Relaxed structures from a DFT study of these cases:
- tricarbonyl(2,3-dimethylbutadiene)ruthenium adsorbed on a full inhibitor layer of acetylacetone (enol) (bound by Hacac + NH2* → C5H7O2* + NH3; 3.4 per nm²) on amorphous Si3N4 with 4.3 NH2 and 4.3 NH per nm²
- the reaction [C5H7O2]* + Ru(dmbd)(CO)3 → [C5H7O2]Ru(dmbd)(CO)2* + CO (Ru(dmbd)(CO)3 = tricarbonyl(2,3-dimethylbutadiene)ruthenium) at a full inhibitor layer of acetylacetone (enol) (bound by Hacac + NH2* → C5H7O2* + NH3; 3.4 per nm²) on amorphous Si3N4 with 4.3 NH2 and 4.3 NH per nm²
- the reaction Ru(dmbd)(CO)3 → RuC9H10O3(NH2)* (in which the surface's Si-N bond parts, with what it took from the surface in brackets; Ru(dmbd)(CO)3 = tricarbonyl(2,3-dimethylbutadiene)ruthenium) at a full inhibitor layer of acetylacetone (enol) (bound by Hacac + NH2* → C5H7O2* + NH3; 3.4 per nm²) on amorphous Si3N4 with 4.3 NH2 and 4.3 NH per nm²
- the reaction Ru(dmbd)(CO)3 → Ru(dmbd)(CO)2* + CO (Ru(dmbd)(CO)3 = tricarbonyl(2,3-dimethylbutadiene)ruthenium) at a full inhibitor layer of acetylacetone (enol) (bound by Hacac + NH2* → C5H7O2* + NH3; 3.4 per nm²) on amorphous Si3N4 with 4.3 NH2 and 4.3 NH per nm²
- tricarbonyl(2,3-dimethylbutadiene)ruthenium adsorbed on a full inhibitor layer of acetylacetone (enol) (bound by Hacac + NH2* → C5H7O2* + NH3; 3.4 per nm²), less one molecule per cell, on amorphous Si3N4 with 4.3 NH2 and 4.3 NH per nm²
- the reaction Ru(dmbd)(CO)3 → RuC9H10O3(NH2)* (in which the surface's Si-N bond parts, with what it took from the surface in brackets; Ru(dmbd)(CO)3 = tricarbonyl(2,3-dimethylbutadiene)ruthenium) at a full inhibitor layer of acetylacetone (enol) (bound by Hacac + NH2* → C5H7O2* + NH3; 3.4 per nm²), less one molecule per cell, on amorphous Si3N4 with 4.3 NH2 and 4.3 NH per nm²
- the reaction [C5H7O2]* + Ru(dmbd)(CO)3 → [C5H7O2]Ru(dmbd)(CO)2* + CO (Ru(dmbd)(CO)3 = tricarbonyl(2,3-dimethylbutadiene)ruthenium) at a full inhibitor layer of acetylacetone (enol) (bound by Hacac + NH2* → C5H7O2* + NH3; 3.4 per nm²), less one molecule per cell, on amorphous Si3N4 with 4.3 NH2 and 4.3 NH per nm²
- the reaction Ru(dmbd)(CO)3 → Ru(dmbd)(CO)2* + CO (Ru(dmbd)(CO)3 = tricarbonyl(2,3-dimethylbutadiene)ruthenium) at a full inhibitor layer of acetylacetone (enol) (bound by Hacac + NH2* → C5H7O2* + NH3; 3.4 per nm²), less one molecule per cell, on amorphous Si3N4 with 4.3 NH2 and 4.3 NH per nm²

They can include metastable forms and reference structures, such as a clean host or a free molecule. Learned potentials proposed many of the starting structures, and made any amorphous part.

A slab (C29H58N42O11RuSi31), relaxed in r2SCAN+rVV10 with the first 39 atoms held:
172
Lattice="10.7284 0 0 0.5929 10.8538 0 0 0 30" pbc="T T F"
H 2.188 4.547 6
H 5.754 2.33 6.18
H 10.494 4.261 6.169
H 3.997 7.335 6.398
H 6.981 8.052 6.418
H 3.483 2.948 6.589
H 6.258 10.457 6.727
H 5.228 4.859 6.786
Si 1.007 4.577 6.898
H 1.956 8.568 7.009
H 10.335 1.802 7.178
N 3.734 6.919 7.282
Si 5.192 1.868 7.478
N 3.711 2.662 7.536
N 8.811 6.255 7.483
H 2.967 10.382 7.474
N 5.474 0.144 7.553
H 8.732 0.884 7.606
H 11.187 8.916 7.608
N 0.959 6.191 7.706
Si 7.428 7.49 7.714
N 8.138 0.096 7.828
Si 4.791 5.75 7.882
Si 2.231 7.385 7.867
N 10.335 8.554 8.019
N 1.193 3.546 8.275
Si 10.277 6.88 8.401
N 3.258 10.443 8.433
Si 10.619 2.415 8.501
N 6.178 6.616 8.522
Si 6.697 0.455 8.707
N 6.376 2.136 8.839
Si 2.889 3.427 8.774
Si 9.291 9.658 8.783
Si 8.696 4.95 8.914
N 7.897 8.588 8.904
N 9.094 3.269 8.985
N 3.942 4.813 9.137
N 2.371 7.853 9.543
Si 2.264 0.798 9.612
N 0.543 1.132 9.551
Si 3.49 9.264 9.636
Si 7.495 3.025 9.838
N 9.793 5.967 9.785
N 7.276 4.739 9.898
N 3.068 2.273 10.004
N 4.989 8.64 10.015
Si 6.648 8.921 10.044
Si 6.429 6.201 10.215
N 7.117 10.532 10.348
N 9.661 10.508 10.317
Si 3.934 5.099 10.825
N 3.429 10.57 10.804
Si 10.542 0.256 10.894
Si 1.969 7.074 11.108
N 7.053 7.586 11.092
N 5.018 6.292 11.243
N 2.318 5.343 11.327
N 7.774 2.431 11.447
Si 10.027 5.755 11.447
Si 8.443 10.345 11.518
Si 3.67 2.453 11.617
N 4.661 3.793 11.595
Si 4.712 7.955 11.631
N 0.977 9.686 11.646
N 11.109 7.056 11.734
N 10.519 4.108 11.769
N 3.045 7.99 12.138
N 4.755 1.269 12.195
N 10.507 1.365 12.247
Si 9.431 2.767 12.274
Si 1.417 4.229 12.34
Si 4.398 10.702 12.252
Si 10.655 8.563 12.435
N 8.972 8.862 12.38
Si 6.452 1.725 12.53
H 5.103 4.059 12.465
N 8.735 6.036 12.539
Si 7.931 7.516 12.526
N 2.233 2.711 12.597
N 5.302 9.285 12.591
N 7.421 0.393 12.919
Si 2.164 9.343 12.871
Si 1.288 1.371 13.193
H 8.529 5.275 13.185
N 2.956 10.83 13.309
H 5.326 9.086 13.594
O 6.216 2.861 13.727
H 7.747 10.66 13.701
N 9.035 3.267 13.844
H 3.607 6.062 13.831
O 1.16 4.846 13.894
O 6.98 7.59 13.907
N 0.894 8.738 13.888
H 3.765 4.321 14.147
H 9.751 3.731 14.4
H 6.194 5.232 14.436
H 8.505 2.667 14.458
C 3.428 5.273 14.568
H 1.045 7.987 14.551
O 0.73 1.635 14.731
C 1.983 5.172 14.89
C 6.342 3.181 15.014
O 4.373 8.17 14.986
H 9.299 8.436 15.04
O 5.639 0.272 15.069
H 9.1 0.942 15.064
H 9.206 6.679 15.122
C 6.596 4.629 15.249
C 7.324 7.684 15.199
H 7.676 4.798 15.302
H 10.556 10.307 15.264
H 3.31 1.155 15.401
H 4.007 5.491 15.46
C 8.774 7.603 15.513
H 2.944 2.857 15.682
C 9.295 0.147 15.782
C 1.3 1.526 15.937
C 2.746 1.843 16.037
H 8.952 10.512 16.05
C 5.937 0.92 16.076
C 6.274 2.325 16.066
O 10.001 4.694 16.054
C 4.965 8.025 16.056
H 6.171 4.952 16.197
C 1.532 5.406 16.153
C 6.395 7.832 16.182
H 8.946 7.646 16.587
C 10.918 5.232 16.673
H 2.283 5.73 16.863
C 9.932 0.692 17.017
C 0.554 1.175 17.016
H 6.457 2.779 17.033
H 3.093 1.753 17.064
H 6.788 7.811 17.191
H 3.149 8.297 17.152
C 5.941 0.298 17.445
C 4.187 8.038 17.35
H 6.321 10.09 17.377
H 4.239 7.052 17.822
H 6.915 0.459 17.917
H 1.024 1.244 17.988
O 9.264 0.634 18.073
H 5.203 0.791 18.083
C 10.69 5.759 18.068
H 10.878 6.837 18.094
H 4.617 8.746 18.062
H 9.67 5.55 18.388
C 4.304 4.216 18.492
H 0.664 5.301 18.767
O 4.328 3.248 19.064
H 9.652 9.021 19.363
O 7.52 3.884 19.489
C 8.255 3.001 19.636
C 0.277 2.579 19.873
O 1.257 3.2 19.895
Ru 9.432 1.591 20.033
H 0.568 9.165 19.998
H 7.904 10.447 19.982
C 10.241 9.168 20.27
C 7.917 0.122 20.71
H 10.06 8.308 20.923
C 9.816 10.435 20.954
H 1.84 10.183 21.3
H 7.353 0.569 21.52
C 10.115 0.37 21.726
C 1.381 10.81 22.063
H 1.418 0.834 22.208
C 9.583 1.656 22.153
H 8.607 1.693 22.626
H 10.299 2.328 22.616
H 1.388 10.247 23.002

A slab (C28H58N42O10RuSi31), relaxed in r2SCAN+rVV10 with the first 39 atoms held:
170
Lattice="10.7284 0 0 0.5929 10.8538 0 0 0 30" pbc="T T F"
H 2.188 4.547 6
H 5.754 2.33 6.18
H 10.494 4.261 6.169
H 3.997 7.335 6.398
H 6.981 8.052 6.418
H 3.483 2.948 6.589
H 6.258 10.457 6.727
H 5.228 4.859 6.786
Si 1.007 4.577 6.898
H 1.956 8.568 7.009
H 10.335 1.802 7.178
N 3.734 6.919 7.282
Si 5.192 1.868 7.478
N 3.711 2.662 7.536
N 8.811 6.255 7.483
H 2.967 10.382 7.474
N 5.474 0.144 7.553
H 8.732 0.884 7.606
H 11.187 8.916 7.608
N 0.959 6.191 7.706
Si 7.428 7.49 7.714
N 8.138 0.096 7.828
Si 4.791 5.75 7.882
Si 2.231 7.385 7.867
N 10.335 8.554 8.019
N 1.193 3.546 8.275
Si 10.277 6.88 8.401
N 3.258 10.443 8.433
Si 10.619 2.415 8.501
N 6.178 6.616 8.522
Si 6.697 0.455 8.707
N 6.376 2.136 8.839
Si 2.889 3.427 8.774
Si 9.291 9.658 8.783
Si 8.696 4.95 8.914
N 7.897 8.588 8.904
N 9.094 3.269 8.985
N 3.942 4.813 9.137
N 2.371 7.853 9.543
N 0.544 1.132 9.55
Si 2.264 0.798 9.612
Si 3.49 9.264 9.636
Si 7.495 3.025 9.837
N 9.793 5.968 9.784
N 7.276 4.739 9.898
N 3.068 2.273 10.005
N 4.989 8.64 10.016
Si 6.648 8.921 10.044
Si 6.429 6.201 10.216
N 7.117 10.532 10.348
N 9.661 10.509 10.315
Si 3.933 5.099 10.825
N 3.43 10.57 10.804
Si 10.542 0.256 10.892
Si 1.97 7.074 11.108
N 7.05 7.587 11.094
N 5.017 6.291 11.244
N 2.317 5.343 11.328
N 7.774 2.428 11.444
Si 10.027 5.754 11.446
Si 8.443 10.345 11.516
Si 3.67 2.453 11.618
N 4.66 3.793 11.595
Si 4.713 7.955 11.631
N 0.978 9.686 11.642
N 11.11 7.055 11.734
N 10.518 4.107 11.765
N 3.045 7.99 12.139
N 4.756 1.269 12.196
N 10.507 1.364 12.245
Si 9.43 2.766 12.272
Si 1.414 4.229 12.339
Si 4.398 10.702 12.255
Si 10.656 8.564 12.432
N 8.974 8.862 12.375
Si 6.453 1.723 12.53
H 5.11 4.058 12.461
N 8.734 6.035 12.536
Si 7.934 7.517 12.525
N 2.232 2.712 12.598
N 5.3 9.283 12.596
N 7.422 0.391 12.918
Si 2.163 9.345 12.868
Si 1.286 1.371 13.193
H 8.529 5.273 13.181
N 2.956 10.831 13.31
H 5.325 9.083 13.6
O 6.224 2.865 13.721
H 7.751 10.659 13.702
N 9.032 3.269 13.839
H 3.567 6.101 13.836
O 1.148 4.844 13.893
O 6.995 7.596 13.914
N 0.893 8.742 13.885
H 3.761 4.361 14.126
H 9.748 3.733 14.397
H 6.162 5.244 14.431
H 8.497 2.675 14.453
C 3.409 5.3 14.563
H 1.042 7.995 14.553
O 0.719 1.632 14.728
C 1.968 5.169 14.893
C 6.323 3.192 15.01
O 4.403 8.18 15.022
H 9.326 8.446 15.032
O 5.644 0.281 15.064
H 9.088 0.95 15.067
H 9.239 6.687 15.097
C 6.582 4.641 15.236
C 7.355 7.688 15.201
H 7.662 4.809 15.262
H 10.554 10.325 15.286
H 3.291 1.079 15.527
H 2.961 2.805 15.524
H 3.991 5.517 15.452
C 8.808 7.606 15.501
C 9.286 0.165 15.795
C 1.281 1.559 15.94
C 2.729 1.87 16.034
O 9.981 4.682 16.048
C 5.914 0.936 16.074
C 6.232 2.346 16.066
C 5.004 8.005 16.082
H 8.947 10.524 16.064
H 6.18 4.966 16.193
C 1.518 5.375 16.161
C 6.437 7.83 16.194
H 8.99 7.639 16.573
C 10.907 5.184 16.684
H 2.269 5.689 16.875
C 9.918 0.723 17.027
C 0.53 1.231 17.022
H 6.383 2.808 17.035
H 3.05 1.938 17.072
H 6.839 7.804 17.2
H 3.181 8.153 17.193
C 5.908 0.314 17.443
C 4.235 7.96 17.382
H 6.282 10.108 17.376
H 6.882 0.469 17.918
H 4.356 6.983 17.86
H 0.996 1.326 17.994
O 9.255 0.649 18.086
H 5.171 0.813 18.08
C 10.692 5.646 18.104
H 4.624 8.697 18.089
H 10.885 6.721 18.178
H 9.674 5.427 18.42
H 0.668 5.153 18.776
H 9.629 8.994 19.275
O 7.545 3.861 19.625
C 8.269 2.966 19.739
H 7.88 10.399 19.934
C 0.284 2.495 19.975
O 1.274 3.098 20.029
H 0.533 9.081 19.952
Ru 9.425 1.524 20.082
C 10.199 9.091 20.2
C 7.889 0.044 20.686
H 9.988 8.209 20.812
C 9.78 10.336 20.926
H 1.794 10.04 21.298
H 7.322 0.475 21.502
C 10.076 0.233 21.738
C 1.334 10.648 22.076
C 9.553 1.508 22.204
H 1.379 0.66 22.255
H 8.572 1.539 22.67
H 10.271 2.154 22.7
H 1.325 10.056 22.997

A slab (C24H53N43O9RuSi31), relaxed in r2SCAN+rVV10 with the first 39 atoms held:
161
Lattice="10.7284 0 0 0.5929 10.8538 0 0 0 30" pbc="T T F"
H 2.188 4.547 6
H 5.754 2.33 6.18
H 10.494 4.261 6.169
H 3.997 7.335 6.398
H 6.981 8.052 6.417
H 3.483 2.948 6.589
H 6.258 10.457 6.727
H 5.228 4.859 6.786
Si 1.007 4.577 6.898
H 1.956 8.568 7.009
H 10.335 1.802 7.178
N 3.734 6.919 7.282
Si 5.192 1.868 7.478
N 3.711 2.662 7.536
N 8.811 6.255 7.483
H 2.967 10.382 7.474
N 5.474 0.144 7.553
H 8.732 0.884 7.606
H 11.187 8.916 7.608
N 0.959 6.191 7.706
Si 7.428 7.49 7.714
N 8.138 0.096 7.828
Si 4.791 5.75 7.882
Si 2.231 7.385 7.867
N 10.335 8.554 8.019
N 1.193 3.546 8.275
Si 10.277 6.88 8.401
N 3.258 10.443 8.433
Si 10.619 2.415 8.501
N 6.178 6.616 8.522
Si 6.697 0.455 8.707
N 6.376 2.136 8.839
Si 2.889 3.427 8.774
Si 9.291 9.658 8.783
Si 8.696 4.95 8.914
N 7.897 8.588 8.904
N 9.094 3.269 8.985
N 3.942 4.813 9.137
N 2.371 7.853 9.543
Si 2.255 0.796 9.611
N 0.533 1.128 9.553
Si 3.487 9.263 9.633
Si 7.501 3.027 9.839
N 9.796 5.963 9.79
N 7.275 4.739 9.894
N 3.059 2.267 10.004
N 4.987 8.641 10.01
Si 6.646 8.919 10.04
Si 6.427 6.199 10.214
N 7.106 10.532 10.348
N 9.649 10.5 10.326
Si 3.931 5.098 10.824
N 3.422 10.568 10.801
Si 10.53 0.255 10.899
Si 1.962 7.078 11.107
N 7.055 7.585 11.088
N 5.014 6.294 11.237
N 2.311 5.348 11.313
N 7.805 2.453 11.453
Si 10.025 5.761 11.456
Si 8.424 10.34 11.524
Si 3.662 2.449 11.619
N 4.643 3.788 11.578
Si 4.702 7.954 11.62
N 11.101 7.065 11.739
N 0.968 9.688 11.653
N 10.522 4.128 11.823
N 3.038 7.993 12.138
N 4.745 1.272 12.237
Si 4.389 10.701 12.244
N 10.501 1.366 12.252
Si 9.443 2.772 12.291
H 5.161 3.985 12.433
Si 1.437 4.242 12.355
Si 10.644 8.568 12.448
N 8.954 8.863 12.406
Si 6.462 1.781 12.541
N 8.723 6.035 12.541
Si 7.912 7.513 12.535
N 2.223 2.707 12.602
N 5.295 9.281 12.591
N 7.393 0.399 12.909
Si 2.156 9.343 12.88
Si 1.279 1.366 13.202
H 8.556 5.321 13.241
N 2.956 10.829 13.308
H 5.248 9.043 13.586
H 3.76 6.055 13.677
H 7.808 10.68 13.724
N 6.217 2.949 13.769
N 9.056 3.19 13.916
O 1.283 4.89 13.902
O 6.942 7.545 13.913
N 0.883 8.753 13.896
H 7.042 3.425 14.119
H 3.897 4.338 14.086
H 9.781 3.695 14.43
H 8.773 2.401 14.486
H 5.555 2.738 14.5
C 3.592 5.316 14.463
H 1.024 8.04 14.601
O 0.729 1.577 14.757
C 2.156 5.261 14.837
H 10.137 10.751 14.768
H 9.359 8.103 14.964
O 4.31 8.281 14.977
H 3.369 1.603 15.218
C 7.274 7.722 15.198
H 4.211 5.577 15.318
H 8.957 6.434 15.372
C 8.693 7.478 15.564
C 9.239 0.004 15.81
C 1.389 1.216 15.88
O 5.901 0.605 15.994
H 8.994 1.054 15.975
C 4.941 8.313 16.035
H 8.955 10.245 16.013
C 2.722 1.85 16.066
H 2.611 2.938 16.103
O 10.253 4.747 16.087
C 1.745 5.567 16.098
C 6.363 8.07 16.153
H 7.824 4.112 16.326
H 6.296 5.066 16.599
H 8.885 7.704 16.611
C 0.425 5.372 16.651
C 10.945 10.444 16.732
C 0.87 0.348 16.777
C 6.105 1.382 16.815
H 2.505 5.951 16.767
H 3.196 1.507 16.983
C 7.047 4.405 17.021
H 3.168 8.831 17.12
H 8.998 2.797 17.188
H 6.774 8.168 17.15
C 4.213 8.607 17.325
O 10.799 9.487 17.49
H 1.491 0.114 17.633
H 4.682 9.447 17.846
C 10.931 5.975 18.017
H 11.054 7.062 17.971
H 4.276 7.749 18.001
Ru 6.432 2.645 18.211
C 8.644 2.578 18.188
C 7.385 4.639 18.399
H 9.931 5.731 18.369
C 4.684 3.364 18.473
O 3.671 3.879 18.637
H 9.159 1.757 18.677
H 0.948 5.596 18.722
H 5.924 6.178 18.661
C 8.225 3.667 19.021
C 6.833 5.816 19.143
H 7.561 6.635 19.121
C 6.28 1.414 19.664
H 6.611 5.599 20.187
O 6.211 0.684 20.544
C 8.618 3.739 20.465
H 9.495 4.386 20.569
H 8.897 2.751 20.832
H 7.832 4.138 21.105

A slab (C24H53N43O9RuSi31), relaxed in r2SCAN+rVV10 with the first 39 atoms held:
161
Lattice="10.7284 0 0 0.5929 10.8538 0 0 0 30" pbc="T T F"
H 2.188 4.547 6
H 5.754 2.33 6.18
H 10.494 4.261 6.169
H 3.997 7.335 6.398
H 6.981 8.052 6.418
H 3.483 2.948 6.589
H 6.258 10.457 6.727
H 5.228 4.859 6.786
Si 1.007 4.577 6.898
H 1.956 8.568 7.009
H 10.335 1.802 7.178
N 3.734 6.919 7.282
Si 5.192 1.868 7.478
N 3.711 2.662 7.536
N 8.811 6.255 7.483
H 2.967 10.382 7.474
N 5.474 0.144 7.553
H 8.732 0.884 7.606
H 11.187 8.916 7.608
N 0.959 6.191 7.706
Si 7.428 7.49 7.714
N 8.138 0.096 7.828
Si 4.791 5.75 7.882
Si 2.231 7.385 7.867
N 10.335 8.554 8.019
N 1.193 3.546 8.275
Si 10.277 6.88 8.401
N 3.258 10.443 8.433
Si 10.619 2.415 8.501
N 6.178 6.616 8.522
Si 6.697 0.455 8.707
N 6.376 2.136 8.839
Si 2.889 3.427 8.774
Si 9.291 9.658 8.783
Si 8.696 4.95 8.914
N 7.897 8.588 8.904
N 9.094 3.269 8.985
N 3.942 4.813 9.137
N 2.371 7.853 9.543
N 0.548 1.139 9.549
Si 2.266 0.796 9.614
Si 3.491 9.26 9.63
Si 7.498 3.025 9.844
N 9.78 5.978 9.791
N 7.275 4.739 9.895
N 3.067 2.27 10.008
N 4.985 8.623 10.002
Si 6.642 8.922 10.039
Si 6.427 6.197 10.217
N 7.106 10.534 10.337
N 9.65 10.544 10.298
Si 3.936 5.087 10.828
N 3.432 10.561 10.804
Si 10.532 0.27 10.88
Si 1.972 7.072 11.103
N 7.039 7.59 11.102
N 2.315 5.342 11.31
N 5.017 6.283 11.25
Si 10.018 5.767 11.449
N 7.79 2.45 11.46
Si 8.436 10.359 11.499
Si 3.66 2.447 11.63
N 4.644 3.786 11.607
Si 4.72 7.947 11.623
N 0.98 9.689 11.593
N 0.388 7.056 11.739
N 10.502 4.124 11.791
N 3.048 7.994 12.138
N 4.738 1.266 12.238
N 10.493 1.365 12.245
Si 9.427 2.772 12.292
Si 1.417 4.235 12.325
N 8.987 8.877 12.31
Si 4.382 10.706 12.259
Si 10.655 8.581 12.404
H 5.132 3.982 12.479
N 8.707 6.036 12.539
Si 7.956 7.545 12.518
Si 6.459 1.749 12.553
N 2.211 2.712 12.602
N 5.267 9.282 12.587
Si 2.148 9.364 12.833
N 7.385 0.366 12.899
Si 1.263 1.375 13.201
N 2.939 10.838 13.308
H 8.901 5.625 13.448
H 5.789 9.285 13.456
H 7.787 10.643 13.712
N 6.214 2.854 13.836
O 1.195 4.911 13.849
H 3.712 6.065 13.79
N 9.069 3.14 13.935
N 0.875 8.793 13.855
O 7.18 7.849 13.96
H 6.392 5.314 14.061
H 7.087 3.234 14.199
H 3.757 4.378 14.312
H 9.669 3.838 14.368
H 9.044 2.33 14.54
H 5.599 2.525 14.569
C 3.432 5.382 14.599
H 0.996 8.071 14.553
O 0.689 1.604 14.741
C 1.961 5.431 14.792
H 10.308 10.786 14.916
C 6.673 5.762 15.017
C 6.546 7.232 14.957
H 7.716 5.501 15.218
O 6.163 10.197 15.206
H 3.334 1.574 15.361
O 9.835 5.719 15.396
H 3.944 5.687 15.506
H 8.584 0.944 15.833
H 2.589 3.118 15.807
H 6.06 5.342 15.81
C 9.196 0.035 15.865
C 1.29 1.447 15.936
C 1.403 6.029 15.883
C 5.842 7.937 15.883
C 5.666 9.371 15.98
H 9.108 10.05 16.016
C 2.642 2.058 16.06
C 10.714 6.229 16.1
H 7.199 3.28 16.417
H 2.085 6.446 16.614
H 5.376 7.346 16.662
H 3.725 9.646 16.806
C 10.126 0.129 17.046
C 0.68 0.824 16.971
H 6.248 1.237 17.119
H 3.029 1.966 17.071
H 8.812 3.792 17.069
H 9.335 7.526 17.093
C 4.766 9.823 17.102
C 10.333 7.122 17.249
H 4.299 0.032 17.283
C 7.841 3.362 17.286
H 11.04 7.938 17.402
H 1.226 0.808 17.907
H 7.415 0.228 17.98
O 4.236 4.257 17.956
H 4.949 9.258 18.017
C 6.805 1.134 18.051
O 10.394 10.468 18.115
H 10.319 6.531 18.171
C 7.694 2.323 18.271
C 5.275 4.234 18.453
H 9.76 4.075 18.786
O 7.361 7.288 18.843
H 6.1 0.987 18.87
C 7.282 6.146 18.911
Ru 7.045 4.259 19.142
C 8.397 2.518 19.494
C 9.143 3.739 19.612
H 9.039 0.721 20.395
C 8.326 1.523 20.609
H 9.553 3.96 20.591
H 7.341 1.069 20.708
C 6.509 4.353 20.975
H 8.599 1.982 21.559
O 6.213 4.39 22.081

A slab (C24H53N43O9RuSi31), relaxed in r2SCAN+rVV10 with the first 39 atoms held:
161
Lattice="10.7284 0 0 0.5929 10.8538 0 0 0 30" pbc="T T F"
H 2.188 4.547 6
H 5.754 2.33 6.18
H 10.494 4.261 6.169
H 3.997 7.335 6.398
H 6.981 8.052 6.417
H 3.483 2.948 6.589
H 6.258 10.457 6.727
H 5.228 4.859 6.786
Si 1.007 4.577 6.898
H 1.956 8.568 7.009
H 10.335 1.802 7.178
N 3.734 6.919 7.282
Si 5.192 1.868 7.478
N 3.711 2.662 7.536
N 8.811 6.255 7.483
H 2.967 10.382 7.474
N 5.474 0.144 7.553
H 8.732 0.884 7.606
H 11.187 8.916 7.608
N 0.959 6.191 7.706
Si 7.428 7.49 7.714
N 8.138 0.096 7.828
Si 4.791 5.75 7.882
Si 2.231 7.385 7.867
N 10.335 8.554 8.019
N 1.193 3.546 8.275
Si 10.277 6.88 8.401
N 3.258 10.443 8.433
Si 10.619 2.415 8.501
N 6.178 6.616 8.522
Si 6.697 0.455 8.707
N 6.376 2.136 8.839
Si 2.889 3.427 8.774
Si 9.291 9.658 8.783
Si 8.696 4.95 8.914
N 7.897 8.588 8.904
N 9.094 3.269 8.985
N 3.942 4.813 9.137
N 2.371 7.853 9.543
Si 2.255 0.796 9.611
N 0.533 1.128 9.553
Si 3.487 9.263 9.633
Si 7.502 3.026 9.839
N 9.796 5.963 9.79
N 7.275 4.739 9.894
N 3.059 2.267 10.004
N 4.987 8.641 10.011
Si 6.646 8.919 10.04
Si 6.427 6.199 10.214
N 7.107 10.532 10.348
N 9.649 10.499 10.326
Si 3.931 5.098 10.823
N 3.422 10.568 10.801
Si 10.53 0.255 10.899
Si 1.962 7.078 11.107
N 7.056 7.584 11.088
N 5.014 6.294 11.237
N 2.311 5.348 11.312
N 7.805 2.453 11.453
Si 10.026 5.761 11.456
Si 8.424 10.34 11.524
Si 3.662 2.449 11.619
N 4.643 3.788 11.578
Si 4.702 7.954 11.62
N 11.101 7.065 11.738
N 0.968 9.689 11.654
N 10.522 4.128 11.822
N 3.038 7.993 12.138
N 4.745 1.272 12.237
Si 4.389 10.702 12.244
N 10.501 1.367 12.251
Si 9.443 2.772 12.29
H 5.161 3.985 12.434
Si 1.438 4.242 12.354
Si 10.644 8.568 12.449
N 8.954 8.863 12.406
Si 6.462 1.781 12.541
N 8.723 6.035 12.541
Si 7.912 7.512 12.535
N 2.223 2.706 12.602
N 5.295 9.281 12.59
N 7.393 0.399 12.909
Si 2.156 9.343 12.881
Si 1.278 1.367 13.202
H 8.559 5.323 13.244
N 2.956 10.829 13.309
H 5.249 9.043 13.585
H 3.769 6.04 13.669
H 7.809 10.681 13.724
N 6.218 2.949 13.769
N 9.058 3.192 13.916
O 1.285 4.892 13.901
O 6.941 7.543 13.912
N 0.882 8.753 13.896
H 7.043 3.425 14.118
H 3.895 4.327 14.096
H 9.782 3.697 14.428
H 8.777 2.403 14.487
H 5.557 2.738 14.5
C 3.595 5.311 14.462
H 1.025 8.037 14.598
O 0.726 1.579 14.756
C 2.159 5.266 14.834
H 10.135 10.763 14.768
H 9.361 8.101 14.956
O 4.303 8.27 14.973
H 3.365 1.601 15.229
C 7.273 7.737 15.196
H 4.214 5.578 15.315
H 8.947 6.442 15.392
C 8.69 7.49 15.566
C 9.23 0.012 15.808
C 1.381 1.222 15.883
O 5.891 0.613 16.004
H 8.977 1.06 15.975
C 4.94 8.341 16.026
H 8.948 10.248 16.005
C 2.714 1.856 16.071
H 2.604 2.945 16.098
O 10.256 4.76 16.085
C 1.748 5.581 16.093
C 6.362 8.101 16.145
H 7.844 4.098 16.312
H 6.315 5.06 16.554
C 0.427 5.389 16.647
H 8.883 7.733 16.609
C 10.932 10.457 16.737
C 0.858 0.36 16.783
C 6.098 1.394 16.822
H 2.508 5.966 16.761
H 3.183 1.521 16.993
C 7.06 4.404 16.994
H 6.775 8.219 17.139
H 3.158 8.817 17.117
H 9.006 2.792 17.206
C 4.223 8.695 17.307
O 10.781 9.506 17.502
H 1.475 0.13 17.643
H 4.633 9.623 17.716
C 10.932 5.999 18.009
H 11.035 7.088 17.952
H 4.38 7.925 18.068
C 8.637 2.588 18.203
Ru 6.426 2.667 18.208
C 7.387 4.66 18.371
H 9.938 5.742 18.37
C 4.681 3.402 18.458
O 3.672 3.927 18.612
H 5.933 6.21 18.589
H 9.142 1.772 18.71
H 0.96 5.64 18.713
C 8.216 3.694 19.016
C 6.832 5.851 19.09
H 7.565 6.665 19.067
C 6.269 1.451 19.675
H 6.593 5.65 20.134
C 8.601 3.789 20.461
O 6.214 0.732 20.566
H 9.495 4.413 20.557
H 8.849 2.803 20.853
H 7.822 4.225 21.085
